Relaxed structures from a DFT study of interstitial H near the interface of Al2O3 on GaN(0001)

They can include metastable forms and reference structures, such as a clean host or a free molecule. Learned potentials proposed many of the starting structures, and made any amorphous part.

A periodic cell (Al52Ga75H5N75O79, charge +1), relaxed in r2SCAN:
286
Lattice="11.4785 0 0 -0.4415 11.47 0 -0.3313 -0.3754 23.6772" pbc="T T T"
N 7.824 5.474 0.011
N 0.808 10.111 0.007
N 8.734 2.46 0.106
N 2.526 3.995 0.061
N 10.964 4.75 0.064
N 6.925 8.55 0.131
N 6.532 0.168 0.229
N 0.34 1.674 0.179
N 4.752 6.254 0.166
N 1.717 7.031 0.201
N 3.893 9.357 0.179
N 9.146 10.921 0.252
N 10.039 7.824 0.41
Ga 5.152 1.48 0.668
Ga 2.16 2.19 0.691
Ga 7.332 3.717 0.67
Ga 4.306 4.457 0.744
Ga 9.546 5.869 0.715
Ga 0.46 8.377 0.734
Ga 2.557 10.638 0.739
Ga 8.285 0.746 0.847
Ga 10.48 2.985 0.753
Ga 1.222 5.222 0.773
Ga 6.547 6.741 0.767
Ga 3.499 7.562 0.816
Ga 8.588 9.174 0.815
Ga 5.641 9.833 0.824
Ga 10.963 11.334 0.785
Ga 10.057 7.786 2.605
N 5.182 1.434 2.66
N 2.108 2.196 2.664
N 10.502 2.964 2.709
N 7.391 3.722 2.671
N 4.303 4.484 2.708
N 1.22 5.259 2.721
N 9.598 5.953 2.686
N 6.533 6.782 2.726
N 0.397 8.331 2.693
N 2.536 10.616 2.704
N 10.949 11.362 2.728
N 8.287 0.683 2.774
N 3.434 7.556 2.751
N 8.698 9.106 2.756
N 5.647 9.847 2.761
Ga 3.429 0.933 3.341
Ga 5.634 3.207 3.333
Ga 6.504 0.181 3.369
Ga 0.353 1.69 3.354
Ga 8.724 2.479 3.369
Ga 2.545 3.97 3.354
Ga 10.949 4.734 3.384
Ga 7.828 5.489 3.362
Ga 4.76 6.264 3.358
Ga 1.674 7.027 3.39
Ga 6.949 8.557 3.41
Ga 3.865 9.351 3.374
Ga 0.792 10.109 3.397
Ga 9.181 10.884 3.403
H 10.072 7.844 4.564
N 6.515 0.176 5.317
N 3.42 0.932 5.299
N 0.344 1.681 5.312
N 8.738 2.466 5.324
N 5.639 3.219 5.291
N 2.533 3.981 5.313
N 10.937 4.745 5.334
N 7.85 5.512 5.31
N 4.762 6.284 5.309
N 1.658 7.039 5.335
N 6.967 8.584 5.348
N 3.862 9.35 5.322
N 0.779 10.093 5.339
N 9.179 10.873 5.346
N 10.059 7.808 5.572
Ga 4.311 4.493 5.929
Ga 11.388 -0.092 6.001
Ga 8.282 0.683 5.97
Ga 5.182 1.442 5.952
Ga 2.1 2.196 5.975
Ga 10.507 2.95 5.982
Ga 7.398 3.727 5.958
Ga 1.222 5.254 5.995
Ga 9.595 5.964 6.019
Ga 6.53 6.789 5.962
Ga 3.436 7.559 5.955
Ga 8.699 9.13 6.042
Ga 5.626 9.868 5.967
Ga 2.544 10.628 5.977
Ga 0.401 8.332 6.052
N 8.29 0.665 7.919
N 5.172 1.445 7.894
N 2.092 2.194 7.933
N 10.516 2.946 7.939
N 7.41 3.735 7.906
N 4.312 4.506 7.87
N 9.602 6.007 7.949
N 6.542 6.81 7.901
N 3.424 7.567 7.9
N 5.629 9.877 7.911
N 2.526 10.623 7.922
N -0.08 -0.105 7.952
N 1.212 5.256 7.961
N 0.355 8.309 7.98
N 8.753 9.095 7.967
Ga 5.63 3.226 8.512
Ga 2.57 3.973 8.543
Ga 4.767 6.295 8.495
Ga 6.964 8.612 8.546
Ga 3.858 9.359 8.545
Ga 6.507 0.201 8.566
Ga 3.421 0.925 8.585
Ga 0.344 1.662 8.632
Ga 8.735 2.448 8.551
Ga 10.906 4.736 8.6
Ga 7.833 5.52 8.583
Ga 1.684 7.045 8.6
Ga 10.062 7.783 8.611
Ga 0.79 10.086 8.639
Ga 9.191 10.886 8.608
N 5.628 3.247 10.438
N 4.781 6.319 10.415
N 6.48 0.255 10.511
N 3.396 0.917 10.537
N 8.74 2.449 10.486
N 2.601 3.972 10.499
N 7.809 5.529 10.538
N 6.981 8.665 10.47
N 3.85 9.374 10.481
N 9.214 10.889 10.548
N 0.338 1.63 10.622
N 10.876 4.738 10.566
N 1.701 7.024 10.574
N 10.064 7.75 10.555
N 0.796 10.018 10.594
Ga 1.227 5.209 11.012
Ga 7.39 3.712 11.059
Ga 4.376 4.555 11.07
Ga 6.506 6.866 11.094
Ga 3.493 7.589 11.094
Ga 8.769 9.11 11.112
Ga 5.625 9.928 11.073
Ga 8.272 0.67 11.196
Ga 5.132 1.52 11.182
Ga 2.117 2.206 11.185
Ga 10.475 2.922 11.155
Ga 2.535 10.605 11.218
Ga 9.535 6.015 11.289
Ga 0.337 8.232 11.264
Ga -0.512 11.271 11.322
H 8.294 0.614 12.728
O 1.107 5.02 12.839
O 7.319 3.351 12.879
O 4.8 4.788 12.907
O 6.589 7.387 12.855
O 3.905 7.525 12.891
O 9.079 8.968 12.939
O 5.332 10.022 12.884
O 4.74 1.959 12.963
O 1.838 2.435 13.015
O 10.407 3.001 13.093
O 9.041 6.131 13.145
O -0.248 10.717 13.117
O 2.553 10.818 13.094
O 0.223 7.845 13.16
Al 8.15 7.675 13.68
Al 5.614 3.316 13.751
Al 0.539 3.573 13.785
Al 5.305 8.413 13.813
Al 8.737 2.909 13.898
Al 4.063 6.078 13.904
Al 0.856 6.38 13.933
Al 4.156 10.925 13.956
Al 10.577 9.204 14.086
Al 1.143 11.106 14.332
Al 2.905 2.372 14.454
O 2.458 6.191 14.73
O 8.676 1.337 14.763
O -0.263 5.249 14.845
Al 9.364 5.739 14.918
O 6.97 8.634 14.863
O 5.567 0.489 15.008
O 4.138 3.599 14.984
O 4.27 9.445 14.98
O 5.083 6.865 15.084
O 9.633 7.628 15.113
O 3.099 0.72 15.189
O 0.464 0.757 15.232
O 6.667 2.988 15.229
O 8.974 4.036 15.188
O 0.71 9.568 15.229
O 9.455 10.267 15.236
O 1.414 3.126 15.322
Al 10.182 0.525 15.385
Al 7.048 1.188 15.595
O 7.549 5.966 15.691
Al 7.967 9.66 15.942
Al 6.504 7.337 16.138
Al 7.456 4.241 16.288
Al 4.524 0.859 16.495
Al 2.492 6.534 16.459
Al 0.672 2.037 16.632
Al -0.089 5.176 16.64
O 7.257 11.104 16.568
Al 4.324 3.97 16.712
Al 4.108 9.197 16.669
O 10.353 1.572 16.804
O 0.773 6.694 16.78
O 2.665 8.229 16.851
Al 0.962 8.933 16.862
O 9.778 5.843 16.995
Al 9.589 7.621 17.026
O 7.961 8.305 17.104
O 6.162 1.465 17.212
O 3.814 2.373 17.272
O 5.902 4.535 17.359
O 3.191 5.22 17.399
O 5.35 8.081 17.366
O 10.738 8.9 17.435
O 0.14 3.681 17.514
O 4.004 10.781 17.475
O 8.496 3.85 17.782
Al 9.504 2.461 18.026
Al 7.13 0.366 18.08
O 1.523 1.432 18.139
O 1.534 9.814 18.446
O 8.496 1.17 18.748
Al 9.061 5.375 18.717
Al 3.29 2.314 18.957
O 9.678 7.213 19.034
Al 5.066 7.68 19.065
Al 10.281 9.335 19.097
Al 1.547 -0.036 19.164
Al 5.875 4.637 19.183
O 5.916 10.789 19.263
O -0.625 11.05 19.271
Al 0.33 3.479 19.363
O 2.159 3.685 19.382
Al 2.905 5.339 19.365
O 4.627 6.013 19.407
O 1.625 6.648 19.437
O 3.745 8.817 19.441
O 8.702 10.128 19.416
Al 4.102 10.656 19.369
O 10.553 2.231 19.461
O 10.681 4.955 19.546
O 3.394 0.593 19.595
Al 1.933 8.452 19.639
Al 9.878 0.526 19.676
O 4.816 3.256 19.663
O 7.514 5.221 19.707
Al -0.231 6.693 19.866
O 6.5 8.081 19.945
Al 7.12 9.674 19.862
O 0.09 8.53 20.098
O 1.577 -0.288 21.115
O 6.725 2.066 21.343
O 0.539 3.588 21.298
O 3.018 5.16 21.305
O 3.978 10.621 21.332
O 9.339 0.651 21.406
O 3.409 2.279 21.546
Al 5.233 2.927 21.532
O 5.785 4.764 21.523
O 2.031 8.636 21.464
O 8.938 3.855 21.569
Al 7.579 5.125 21.625
O 10.781 6.344 21.616
O 7.231 9.755 21.638
Al 3.158 0.454 21.661
O 4.819 7.632 21.738
Al 0.473 9.593 21.738
Al 2.236 3.636 21.837
Al 10.603 4.508 21.832
O 8.022 6.917 21.765
O 10.018 9.242 21.804
Al 8.338 2.135 21.894
Al 6.616 8.063 21.87
Al 4.465 5.889 21.979
Al 3.656 8.997 21.995
Al 8.76 10.488 22.104
Al 9.615 7.526 22.215
H -0.011 1.283 22.834
H 6.235 -0.237 22.884
H 1.419 6.661 22.858
N 3.09 0.51 23.642
N 5.251 2.855 23.645

A periodic cell (Al52Ga75H5N75O79, charge +1), relaxed in r2SCAN:
286
Lattice="11.4785 0 0 -0.4415 11.47 0 -0.3313 -0.3754 23.6772" pbc="T T T"
N 7.853 5.495 0.034
N 0.794 10.08 0.036
N 8.731 2.45 0.097
N 2.528 3.999 0.07
N 10.949 4.781 0.117
N 6.537 0.167 0.227
N 0.341 1.675 0.174
N 4.746 6.261 0.166
N 1.684 7.061 0.245
N 6.962 8.551 0.15
N 3.904 9.361 0.186
N 10.042 7.831 0.291
N 9.154 10.886 0.282
Ga 5.158 1.48 0.662
Ga 2.162 2.189 0.686
Ga 10.472 2.989 0.719
Ga 7.35 3.734 0.658
Ga 4.313 4.464 0.74
Ga 2.545 10.622 0.735
Ga 8.295 0.726 0.838
Ga 1.232 5.24 0.769
Ga 9.564 6.005 0.776
Ga 6.55 6.749 0.764
Ga 3.482 7.571 0.809
Ga 0.34 8.352 0.827
Ga 5.667 9.824 0.819
Ga 10.967 11.327 0.786
Ga 8.68 9.082 0.878
N 5.185 1.438 2.659
N 2.114 2.198 2.665
N 10.496 2.934 2.687
N 7.395 3.727 2.668
N 4.307 4.487 2.71
N 1.228 5.254 2.726
N 9.605 6.008 2.74
N 6.528 6.787 2.729
N 2.539 10.617 2.705
N 10.956 11.366 2.735
N 8.286 0.688 2.772
N 3.435 7.559 2.752
N 0.352 8.319 2.771
N 8.722 9.088 2.806
N 5.647 9.853 2.759
Ga 10.929 4.704 3.231
Ga 3.435 0.93 3.333
Ga 0.364 1.684 3.336
Ga 8.717 2.478 3.346
Ga 5.639 3.209 3.321
Ga 2.554 3.969 3.345
Ga 7.83 5.496 3.346
Ga 4.761 6.27 3.349
Ga 6.505 0.182 3.359
Ga 1.678 7.038 3.381
Ga 10.051 7.802 3.377
Ga 6.953 8.568 3.4
Ga 3.869 9.355 3.364
Ga 0.798 10.104 3.395
Ga 9.18 10.883 3.387
H -0.24 5.829 4.988
N 6.526 0.187 5.311
N 3.427 0.929 5.297
N 0.356 1.716 5.304
N 8.76 2.497 5.312
N 5.653 3.214 5.286
N 2.569 3.964 5.314
N 10.973 4.878 5.285
N 7.814 5.516 5.307
N 4.748 6.289 5.307
N 1.656 7.024 5.345
N 10.057 7.795 5.343
N 6.968 8.591 5.345
N 3.869 9.357 5.318
N 0.783 10.103 5.344
N 9.191 10.891 5.339
Ga 5.189 1.442 5.948
Ga 4.345 4.492 5.928
Ga -0.083 -0.086 5.992
Ga 8.291 0.684 5.959
Ga 2.124 2.189 5.981
Ga 10.502 2.902 5.997
Ga 7.399 3.736 5.956
Ga 9.481 6.078 6.038
Ga 6.503 6.809 5.953
Ga 3.436 7.577 5.952
Ga 0.343 8.325 6.002
Ga 8.742 9.107 5.973
Ga 5.637 9.875 5.958
Ga 2.548 10.625 5.975
Ga 1.373 5.243 6.073
N -0.07 -0.085 7.944
N 8.301 0.68 7.907
N 5.178 1.451 7.893
N 2.103 2.202 7.936
N 10.529 2.976 7.92
N 7.418 3.744 7.9
N 4.319 4.512 7.87
N 9.597 6.027 7.944
N 6.541 6.818 7.895
N 3.427 7.576 7.899
N 0.348 8.314 7.948
N 8.769 9.097 7.921
N 5.637 9.886 7.903
N 2.535 10.629 7.921
N 1.234 5.258 7.991
Ga 8.737 2.46 8.546
Ga 5.638 3.231 8.511
Ga 4.769 6.304 8.497
Ga 6.98 8.622 8.521
Ga 3.869 9.368 8.544
Ga 6.517 0.206 8.557
Ga 3.43 0.927 8.59
Ga 0.361 1.673 8.638
Ga 2.594 3.966 8.575
Ga 10.908 4.761 8.597
Ga 7.825 5.528 8.586
Ga 1.685 7.073 8.6
Ga 10.067 7.805 8.607
Ga 0.795 10.09 8.621
Ga 9.198 10.887 8.582
N 5.638 3.257 10.431
N 4.784 6.324 10.415
N 6.993 8.67 10.449
N 6.495 0.255 10.5
N 3.404 0.928 10.54
N 8.75 2.459 10.475
N 2.61 3.976 10.52
N 7.815 5.536 10.533
N 10.073 7.759 10.549
N 3.858 9.379 10.48
N 9.222 10.891 10.524
N 0.35 1.643 10.624
N 10.882 4.749 10.556
N 1.702 7.035 10.569
N 0.805 10.024 10.579
Ga 1.233 5.221 11.016
Ga 7.397 3.72 11.06
Ga 4.388 4.561 11.082
Ga 6.512 6.876 11.083
Ga 3.497 7.594 11.097
Ga 8.774 9.117 11.104
Ga 5.638 9.928 11.066
Ga 8.286 0.674 11.179
Ga 5.153 1.523 11.173
Ga 2.131 2.212 11.219
Ga 10.481 2.933 11.154
Ga 2.543 10.614 11.214
Ga 9.538 6.026 11.288
Ga 0.343 8.245 11.268
Ga -0.507 11.275 11.306
H 8.326 0.624 12.711
O 1.103 5.036 12.841
O 6.591 7.395 12.84
O 4.793 1.942 12.941
O 7.321 3.366 12.876
O 4.785 4.786 12.918
O 3.889 7.514 12.893
O 9.08 8.97 12.927
O 5.34 10.006 12.878
O 1.833 2.458 13.049
O 10.396 3.01 13.081
O 9.038 6.135 13.136
O -0.245 10.717 13.096
O 2.559 10.839 13.091
O 0.229 7.859 13.166
Al 5.606 3.31 13.749
Al 8.149 7.68 13.674
Al 0.508 3.6 13.8
Al 5.302 8.393 13.814
Al 8.728 2.904 13.893
Al 4.036 6.072 13.922
Al 0.843 6.386 13.947
Al 4.169 10.904 13.94
Al 10.574 9.21 14.081
Al 1.137 11.145 14.313
Al 2.841 2.405 14.533
O 8.656 1.331 14.752
O -0.285 5.234 14.828
O 2.435 6.2 14.76
Al 9.344 5.737 14.918
O 6.969 8.629 14.858
O 5.537 0.479 15.011
O 4.12 3.602 14.991
O 4.254 9.429 14.973
O 5.087 6.865 15.066
O 9.649 7.627 15.103
O 3.046 0.746 15.215
O 0.421 0.788 15.184
O 6.655 2.982 15.226
O 8.979 4.02 15.188
O 0.712 9.627 15.232
O 9.445 10.25 15.224
Al 10.147 0.507 15.377
O 1.36 3.152 15.364
Al 7.026 1.178 15.595
O 7.534 5.948 15.653
Al 7.961 9.648 15.951
Al 6.505 7.324 16.131
Al 7.461 4.227 16.289
Al 4.501 0.846 16.5
Al 2.428 6.501 16.508
Al 0.625 1.985 16.642
Al -0.15 5.077 16.634
O 7.254 11.101 16.565
Al 4.34 3.968 16.722
Al 4.075 9.167 16.662
O 10.325 1.457 16.845
O 2.595 8.224 16.847
O 0.746 6.522 16.883
Al 0.977 9.093 16.889
O 9.736 5.829 16.965
Al 9.621 7.614 17.023
O 7.971 8.276 17.088
O 6.145 1.45 17.209
O 3.807 2.372 17.272
O 5.917 4.532 17.362
O 3.222 5.215 17.415
O 5.331 8.063 17.352
O 10.767 8.906 17.436
O 0.004 3.571 17.516
O 3.977 10.761 17.462
O 8.498 3.826 17.776
Al 9.545 2.461 18.034
Al 7.137 0.374 18.084
O 1.512 1.404 18.127
O 1.554 9.856 18.474
Al 9.056 5.365 18.699
O 8.485 1.19 18.767
Al 3.281 2.317 18.956
O 9.695 7.224 19.009
Al 5.069 7.68 19.064
Al 10.268 9.309 19.115
Al 1.529 -0.021 19.207
Al 5.884 4.64 19.188
O 5.902 10.797 19.256
O -0.633 11.026 19.306
Al 0.305 3.471 19.386
O 2.13 3.679 19.362
Al 2.922 5.323 19.372
O 4.643 6.014 19.423
O 3.744 8.815 19.431
O 8.679 10.125 19.363
Al 4.088 10.655 19.36
O 10.556 2.201 19.503
O 10.695 4.959 19.471
O 1.665 6.644 19.455
O 3.39 0.604 19.604
Al 1.94 8.448 19.649
Al 9.859 0.503 19.679
O 4.797 3.274 19.662
O 7.525 5.211 19.704
Al -0.199 6.671 19.821
O 6.496 8.094 19.94
Al 7.108 9.688 19.866
O 0.11 8.509 20.083
O 1.575 -0.282 21.141
O 6.719 2.078 21.335
O 0.529 3.615 21.315
O 3.036 5.141 21.304
O 3.977 10.622 21.328
O 9.32 0.63 21.413
Al 5.23 2.937 21.536
O 5.798 4.766 21.532
O 2.036 8.645 21.473
O 3.404 2.284 21.554
O 8.951 3.855 21.579
Al 7.593 5.13 21.636
O 10.786 6.323 21.566
O 7.235 9.758 21.639
Al 3.163 0.456 21.669
O 8.018 6.917 21.728
O 4.828 7.64 21.747
O 10.023 9.263 21.745
Al 2.232 3.64 21.85
Al 0.472 9.587 21.759
Al 8.336 2.128 21.881
Al 10.6 4.52 21.896
Al 6.628 8.067 21.883
Al 4.473 5.895 21.976
Al 3.663 9.002 22.004
Al 9.625 7.528 22.138
Al 8.76 10.477 22.137
H 0.001 1.268 22.829
H 6.239 -0.238 22.882
H 1.351 6.722 22.902
N 3.092 0.506 23.649
N 5.258 2.86 23.648

A periodic cell (Al52Ga75H5N75O79, charge +1), relaxed in r2SCAN:
286
Lattice="11.4785 0 0 -0.4415 11.47 0 -0.3313 -0.3754 23.6772" pbc="T T T"
N 7.869 5.498 0.04
N 0.798 10.094 0.031
N 8.745 2.459 0.107
N 2.533 4.004 0.07
N 10.956 4.788 0.114
N 6.546 0.176 0.226
N 0.341 1.691 0.186
N 4.761 6.261 0.158
N 6.969 8.555 0.15
N 3.914 9.374 0.177
N 1.692 7.065 0.252
N 10.048 7.834 0.291
N 9.159 10.891 0.282
Ga 5.165 1.486 0.663
Ga 2.164 2.194 0.69
Ga 7.36 3.739 0.665
Ga 4.319 4.466 0.736
Ga 2.55 10.631 0.728
Ga 8.305 0.736 0.843
Ga 10.478 3.011 0.757
Ga 1.228 5.234 0.773
Ga 9.582 6.005 0.796
Ga 6.566 6.75 0.761
Ga 3.506 7.58 0.776
Ga 0.342 8.368 0.81
Ga 5.678 9.834 0.813
Ga 10.969 11.342 0.788
Ga 8.688 9.088 0.878
N 5.191 1.444 2.659
N 2.116 2.203 2.668
N 10.509 2.975 2.716
N 7.403 3.732 2.672
N 4.312 4.489 2.707
N 1.24 5.264 2.73
N 6.542 6.787 2.729
N 3.478 7.574 2.728
N 2.544 10.625 2.701
N 10.958 11.377 2.736
N 8.293 0.695 2.774
N 9.625 6.019 2.756
N 0.367 8.335 2.759
N 8.73 9.094 2.807
N 5.657 9.86 2.756
Ga 1.727 7.057 3.242
Ga 3.439 0.94 3.331
Ga 5.649 3.214 3.323
Ga 2.558 3.971 3.347
Ga 4.781 6.263 3.336
Ga 3.88 9.373 3.347
Ga 6.514 0.191 3.359
Ga 0.358 1.7 3.351
Ga 8.731 2.487 3.363
Ga 10.949 4.745 3.375
Ga 7.85 5.498 3.354
Ga 10.062 7.811 3.378
Ga 6.96 8.569 3.394
Ga 0.801 10.122 3.39
Ga 9.182 10.89 3.392
H 0.59 6.75 4.967
N 6.513 0.175 5.311
N 3.432 0.928 5.295
N 0.347 1.702 5.314
N 8.739 2.467 5.322
N 5.649 3.222 5.288
N 2.556 3.955 5.315
N 10.955 4.754 5.344
N 7.849 5.517 5.311
N 4.733 6.282 5.298
N 1.535 6.998 5.297
N 10.077 7.812 5.344
N 6.957 8.582 5.34
N 3.843 9.343 5.307
N 0.783 10.138 5.342
N 9.182 10.88 5.344
Ga 5.19 1.446 5.948
Ga 4.323 4.481 5.931
Ga 6.53 6.79 5.948
Ga 11.375 -0.058 5.998
Ga 8.283 0.678 5.962
Ga 2.11 2.172 5.979
Ga 10.498 2.957 5.981
Ga 7.409 3.734 5.953
Ga 9.605 6.023 5.981
Ga 3.489 7.581 5.96
Ga 8.73 9.094 5.973
Ga 5.633 9.869 5.955
Ga 2.546 10.639 5.98
Ga 1.24 5.121 6.068
Ga 0.282 8.45 6.071
N 8.287 0.663 7.912
N 5.171 1.446 7.892
N 2.093 2.192 7.937
N 10.514 2.948 7.94
N 7.413 3.735 7.9
N 4.309 4.503 7.869
N 9.603 6.018 7.924
N 6.529 6.808 7.888
N 3.398 7.56 7.875
N 8.758 9.085 7.921
N 5.618 9.872 7.898
N 2.526 10.625 7.923
N -0.08 -0.096 7.951
N 1.215 5.241 7.99
N 0.337 8.321 7.975
Ga 8.732 2.444 8.548
Ga 5.636 3.226 8.51
Ga 4.761 6.288 8.492
Ga 6.969 8.612 8.518
Ga 3.853 9.361 8.544
Ga 6.506 0.197 8.557
Ga 3.424 0.927 8.593
Ga 0.344 1.667 8.642
Ga 2.582 3.957 8.573
Ga 10.885 4.737 8.604
Ga 7.833 5.522 8.565
Ga 1.662 7.048 8.593
Ga 10.044 7.784 8.609
Ga 0.787 10.101 8.645
Ga 9.187 10.876 8.586
N 5.629 3.251 10.43
N 4.772 6.32 10.407
N 6.983 8.663 10.444
N 6.481 0.244 10.499
N 3.397 0.92 10.542
N 8.737 2.447 10.482
N 2.6 3.969 10.519
N 7.808 5.532 10.521
N 3.846 9.367 10.476
N 9.213 10.883 10.528
N 0.343 1.633 10.632
N 10.87 4.74 10.565
N 1.691 7.025 10.56
N 10.062 7.75 10.55
N 0.798 10.02 10.592
Ga 1.221 5.21 11.016
Ga 7.39 3.715 11.055
Ga 4.379 4.554 11.079
Ga 6.505 6.867 11.075
Ga 3.483 7.583 11.097
Ga 8.765 9.11 11.104
Ga 5.627 9.919 11.063
Ga 8.273 0.664 11.183
Ga 5.145 1.518 11.174
Ga 2.122 2.205 11.22
Ga 10.47 2.922 11.156
Ga 2.537 10.609 11.219
Ga 9.527 6.017 11.289
Ga 0.332 8.236 11.267
Ga -0.519 11.271 11.314
H 8.298 0.601 12.715
O 1.105 5.033 12.842
O 6.582 7.391 12.834
O 4.788 1.942 12.943
O 7.318 3.368 12.875
O 4.78 4.784 12.912
O 3.878 7.505 12.891
O 9.072 8.964 12.927
O 5.327 9.998 12.874
O 1.831 2.454 13.05
O 10.393 3.005 13.085
O 9.03 6.131 13.138
O -0.252 10.712 13.102
O 2.555 10.836 13.094
O 0.226 7.854 13.164
Al 5.605 3.311 13.747
Al 8.139 7.674 13.671
Al 0.506 3.595 13.8
Al 5.293 8.386 13.812
Al 8.725 2.905 13.893
Al 4.03 6.064 13.923
Al 0.841 6.383 13.946
Al 4.164 10.901 13.943
Al 10.567 9.204 14.082
Al 1.132 11.142 14.314
Al 2.842 2.405 14.532
O 8.654 1.331 14.75
O -0.287 5.234 14.829
O 2.43 6.199 14.765
Al 9.342 5.738 14.919
O 6.964 8.625 14.855
O 5.538 0.475 15.01
O 4.118 3.609 14.99
O 4.25 9.425 14.973
O 5.084 6.861 15.063
O 9.651 7.627 15.103
O 3.048 0.746 15.216
O 0.42 0.787 15.184
O 6.653 2.982 15.225
O 8.978 4.02 15.189
O 0.712 9.624 15.233
O 9.442 10.249 15.223
Al 10.145 0.506 15.375
O 1.36 3.151 15.364
Al 7.026 1.177 15.592
O 7.532 5.948 15.649
Al 7.958 9.646 15.947
Al 6.502 7.322 16.13
Al 7.461 4.227 16.289
Al 4.502 0.846 16.499
Al 2.425 6.501 16.511
Al 0.624 1.984 16.64
Al -0.153 5.075 16.634
O 7.254 11.1 16.563
Al 4.342 3.972 16.722
Al 4.074 9.166 16.663
O 10.324 1.456 16.843
O 0.745 6.517 16.892
O 2.593 8.223 16.851
Al 0.977 9.098 16.891
O 9.733 5.83 16.964
Al 9.621 7.616 17.023
O 7.97 8.275 17.085
O 6.146 1.449 17.208
O 3.811 2.375 17.271
O 5.92 4.535 17.363
O 3.226 5.22 17.418
O 5.329 8.06 17.352
O 10.767 8.908 17.436
O 0.002 3.569 17.515
O 3.978 10.761 17.461
O 8.499 3.827 17.776
Al 9.548 2.462 18.033
Al 7.141 0.375 18.082
O 1.512 1.405 18.124
O 1.557 9.86 18.474
Al 9.06 5.367 18.699
O 8.489 1.192 18.767
Al 3.29 2.323 18.958
O 9.698 7.227 19.008
Al 5.073 7.682 19.065
Al 10.269 9.311 19.116
Al 1.531 -0.016 19.206
Al 5.891 4.641 19.19
O 5.905 10.8 19.254
O -0.63 11.027 19.308
Al 0.309 3.472 19.385
O 2.135 3.681 19.36
Al 2.926 5.326 19.372
O 4.648 6.016 19.429
O 3.748 8.818 19.435
O 8.682 10.128 19.363
Al 4.091 10.661 19.358
O 10.559 2.203 19.504
O 10.701 4.962 19.467
O 1.671 6.648 19.457
O 3.394 0.61 19.601
Al 1.943 8.451 19.648
Al 9.862 0.506 19.68
O 4.807 3.274 19.663
O 7.532 5.215 19.704
Al -0.195 6.673 19.819
O 6.5 8.098 19.939
Al 7.111 9.693 19.866
O 0.114 8.512 20.082
O 1.581 -0.275 21.138
O 6.731 2.078 21.343
O 0.535 3.618 21.314
O 3.042 5.143 21.303
O 3.983 10.631 21.324
O 9.327 0.633 21.416
Al 5.241 2.938 21.539
O 5.809 4.767 21.532
O 2.04 8.653 21.472
O 3.411 2.289 21.554
O 8.959 3.858 21.579
Al 7.603 5.132 21.639
O 10.792 6.326 21.565
O 7.239 9.762 21.639
Al 3.168 0.463 21.667
O 8.023 6.92 21.728
O 4.834 7.644 21.746
O 10.026 9.265 21.745
Al 0.475 9.596 21.754
Al 8.348 2.133 21.891
Al 2.238 3.643 21.851
Al 10.606 4.522 21.899
Al 6.634 8.071 21.883
Al 4.484 5.896 21.966
Al 3.67 9.01 21.993
Al 9.629 7.529 22.138
Al 8.764 10.48 22.138
H -0.012 1.294 22.842
H 6.25 -0.226 22.882
H 1.353 6.717 22.907
N 3.097 0.514 23.648
N 5.267 2.865 23.649
